Relaxed surfaces of AlAs2Ga (P63mc)

Miller indices refer to the conventional cell with roughly a = 4.0 Å, c = 13.1 Å. A slab's termination, or an adsorbate's site, needn't be the most stable one. Unless it was free, the lattice is the bulk crystal's, which may come from another functional.

A (11-20) slab (12 Al, 24 As and 12 Ga atoms), relaxed in r2SCAN+rVV10:
48
Lattice="6.9204 0 0 0 13.086 0 0 0 23.9287" pbc="T T F"
As 6.758 2.518 6.717
As 0.162 9.061 6.717
As 2.381 5.71 6.776
As 4.54 12.253 6.776
Al 6.612 0.211 7.4
Al 0.308 6.754 7.4
Ga 1.912 3.462 7.465
Ga 5.008 10.005 7.465
Ga 5.783 3.22 8.873
Al 3.413 6.461 8.869
Ga 1.137 9.763 8.873
Al 3.507 13.004 8.869
As 3.466 2.383 8.987
As 5.736 5.684 8.975
As 3.455 8.927 8.987
As 1.184 12.227 8.975
As 6.906 2.398 10.924
As 2.303 5.683 10.934
As 0.015 8.941 10.924
As 4.618 12.226 10.934
Ga 2.302 3.217 11.005
Al 6.906 6.484 10.995
Ga 4.618 9.76 11.005
Al 0.014 13.028 10.995
Ga 5.762 3.217 12.924
Al 3.446 6.484 12.933
Ga 1.158 9.76 12.924
Al 3.474 13.028 12.933
As 3.445 2.398 13.005
As 5.763 5.683 12.995
As 3.475 8.941 13.005
As 1.157 12.226 12.995
As 0.005 2.383 14.941
As 6.915 8.927 14.941
As 2.276 5.684 14.954
As 4.644 12.227 14.954
Ga 2.323 3.22 15.056
Al 6.873 6.461 15.059
Ga 4.597 9.763 15.056
Al 0.047 13.004 15.059
Al 3.152 0.211 16.529
Ga 5.372 3.462 16.464
Al 3.768 6.754 16.529
Ga 1.548 10.005 16.464
As 3.298 2.518 17.212
As 5.841 5.71 17.153
As 3.622 9.061 17.212
As 1.079 12.253 17.153

A (10-16) slab (24 Al, 48 As and 24 Ga atoms), relaxed in r2SCAN+rVV10 with the first 32 atoms held:
96
Lattice="7.991 0 0 0 24.5411 0 0 0 24.0138" pbc="T T F"
Ga 1.998 19.457 10.66
Ga 5.993 19.457 10.66
As 0 23.695 10.894
As 3.995 23.695 10.894
Al 1.998 0.56 10.961
Al 5.993 0.56 10.961
Al 0 12.83 10.961
Al 3.995 12.83 10.961
As 0 4.793 11.189
As 3.995 4.793 11.189
As 1.998 17.064 11.189
As 5.993 17.064 11.189
Ga 1.998 6.211 11.275
Ga 5.993 6.211 11.275
As 0 10.448 11.509
As 3.995 10.448 11.509
Ga 0 16.53 12.505
Ga 3.995 16.53 12.505
As 1.998 20.768 12.739
As 5.993 20.768 12.739
Al 1.998 9.903 12.806
Al 5.993 9.903 12.806
Al 0 22.174 12.806
Al 3.995 22.174 12.806
As 1.998 1.866 13.034
As 5.993 1.866 13.034
As 0 14.137 13.034
As 3.995 14.137 13.034
Ga 0 3.284 13.12
Ga 3.995 3.284 13.12
As 1.998 7.521 13.354
As 5.993 7.521 13.354
As 3.995 4.886 6.966
As 7.989 4.871 6.991
As 4.006 10.524 7.293
As 7.983 10.524 7.293
As 2.031 22.7 7.272
As 5.967 22.692 7.289
Ga 1.235 0.366 7.53
Ga 6.755 0.36 7.534
As 4.041 16.091 7.583
As 7.963 16.074 7.584
Al 1.995 5.997 7.707
Al 5.994 5.992 7.715
Al 0.738 18.293 7.81
Al 3.304 18.317 7.853
Ga 1.999 11.655 8.048
Ga 5.994 11.68 8.072
Ga 0.013 22.363 8.69
Ga 3.99 22.496 8.71
Al 3.996 3.527 9.013
Al 2.008 15.803 8.959
Al 5.999 15.888 8.995
As 2.001 2.114 9.061
As 5.987 2.109 9.059
Al 7.987 3.526 9.059
As 1.996 7.759 9.356
As 5.993 7.762 9.369
Ga 0 9.186 9.359
Ga 3.994 9.183 9.357
As 7.96 20.002 9.357
As 4.027 20.067 9.365
As 1.999 13.419 9.704
As 5.993 13.453 9.713
Ga 5.994 13.702 14.447
Ga 1.997 13.819 14.416
As 3.999 17.889 14.581
As 7.99 17.882 14.581
Al 0.061 7.004 14.734
Al 3.946 7.15 14.703
Al 1.994 19.295 14.724
Al 5.999 19.3 14.724
As 1.988 11.372 14.806
As 3.995 23.454 14.842
As 0.002 23.605 14.938
As 5.99 11.158 14.969
Ga 2.084 0.397 15.054
Ga 5.908 0.394 15.051
As 4 4.751 15.153
As 0.001 4.518 15.327
Ga 0.114 10.21 15.76
Ga 3.867 10.242 15.776
Al 2.136 3.519 16.014
Al 5.861 3.513 16.005
Al 4 15.956 16.009
Al 7.988 15.952 16.012
Ga 0 21.634 16.34
Ga 3.997 21.566 16.344
As 2 14.777 16.674
As 5.993 14.756 16.667
As 0.73 8.187 16.868
As 3.264 8.216 16.88
As 1.982 20.39 16.945
As 6.011 20.391 16.949
As 2.731 1.527 17.197
As 5.267 1.525 17.196

A (21-30) slab (16 Al, 32 As and 16 Ga atoms), relaxed in r2SCAN+rVV10:
64
Lattice="10.571 0 0 0 13.086 0 0 0 23.9667" pbc="T T F"
As 0.691 12.276 6.78
As 2.9 2.511 7.141
As 3.248 9.062 7.215
Ga 1.114 10.08 7.537
As 5.386 5.692 7.684
Al 2.627 0.203 7.759
Al 3.255 6.764 7.911
As 7.49 12.339 8.027
Ga 4.789 3.434 8.264
As 9.71 2.474 8.419
Al 9.777 0.019 8.605
As 9.817 8.983 8.675
Ga 7.673 10.138 8.768
Ga 1.399 3.058 9.047
As 1.523 5.592 9.133
Al 9.97 6.66 9.216
Ga 3.764 9.761 9.534
As 3.816 12.224 9.585
Al 6.006 6.434 9.93
Al 6.119 13.006 9.934
As 6.081 2.378 10.021
As 6.029 8.911 10.033
Ga 8.429 3.118 10.348
As 8.256 5.606 10.474
As 10.569 12.244 10.836
Ga 0.03 9.787 10.972
As 2.261 2.39 11.289
As 2.293 8.919 11.336
Al 2.276 13.019 11.326
Al 2.265 6.455 11.364
Ga 4.539 3.21 11.742
As 4.554 5.682 11.778
Ga 6.787 9.753 12.224
As 6.772 12.225 12.188
As 9.033 2.376 12.631
Al 9.05 6.476 12.64
Al 9.061 12.998 12.603
As 9.066 8.933 12.677
Ga 0.725 3.244 12.995
As 0.757 5.701 13.131
As 3.07 12.149 13.493
Ga 2.897 9.661 13.619
As 5.297 2.368 13.934
As 5.245 8.921 13.946
Al 5.207 6.463 14.033
Al 5.32 12.978 14.037
Ga 7.563 3.218 14.433
As 7.51 5.681 14.382
Al 1.356 0.117 14.751
As 9.803 12.135 14.833
Ga 9.927 9.601 14.92
Ga 3.653 3.595 15.199
As 1.509 2.44 15.292
Al 1.549 6.562 15.362
As 1.616 9.017 15.548
Ga 6.537 9.977 15.703
As 3.836 5.796 15.94
Al 8.071 0.221 16.056
Al 8.699 6.747 16.208
As 5.94 12.235 16.283
Ga 10.212 3.537 16.43
As 8.078 2.519 16.752
As 8.426 9.054 16.826
As 0.064 5.733 17.186

A (11-26) slab (14 Al, 28 As and 14 Ga atoms), relaxed in r2SCAN+rVV10 with the first 20 atoms held:
56
Lattice="6.9204 0 0 0 17.7459 0 0 0 24.0657" pbc="T T F"
Al 3.46 5.599 10.461
Al 0 14.472 10.461
As 0 8.755 10.643
As 3.46 17.628 10.643
Ga 1.153 0.493 11.203
Ga 2.307 9.366 11.203
As 4.614 3.654 11.389
As 5.767 12.527 11.389
Al 0 4.249 11.934
Al 3.46 13.122 11.934
As 3.46 7.406 12.116
As 0 16.279 12.116
Ga 5.767 8.017 12.676
Ga 4.614 16.89 12.676
As 1.153 2.305 12.863
As 2.307 11.178 12.863
Al 3.46 2.9 13.408
Al 0 11.773 13.408
As 0 6.056 13.59
As 3.46 14.929 13.59
As 0.888 8.442 7.046
As 2.573 17.315 7.046
As 3.277 1.967 7.491
As 0.183 10.84 7.491
Al 3.055 8.105 8.076
Al 0.405 16.978 8.076
As 4.481 6.176 8.289
As 5.899 15.049 8.289
Ga 1.446 2.956 8.687
Ga 2.014 11.829 8.687
Al 6.707 7.088 8.845
Al 3.674 15.961 8.845
As 6.752 1.274 9.232
As 3.629 10.147 9.232
Ga 4.435 1.872 9.695
Ga 5.945 10.745 9.695
As 1.103 5.078 9.86
As 2.357 13.951 9.86
Ga 2.289 6.821 14.183
Ga 1.171 15.694 14.183
As 4.657 0.929 14.34
As 5.724 9.802 14.34
Al 0.024 1.523 15.006
As 3.429 4.791 15.048
Al 3.437 10.396 15.006
As 0.031 13.664 15.048
Ga 5.832 4.821 15.339
Ga 4.549 13.694 15.339
Al 2.89 0.851 15.954
Al 0.57 9.724 15.954
As 2.487 8.354 16.065
As 0.973 17.227 16.065
Ga 2.201 3.212 16.412
Ga 1.259 12.085 16.412
As 6.756 3.252 16.838
As 3.625 12.125 16.838
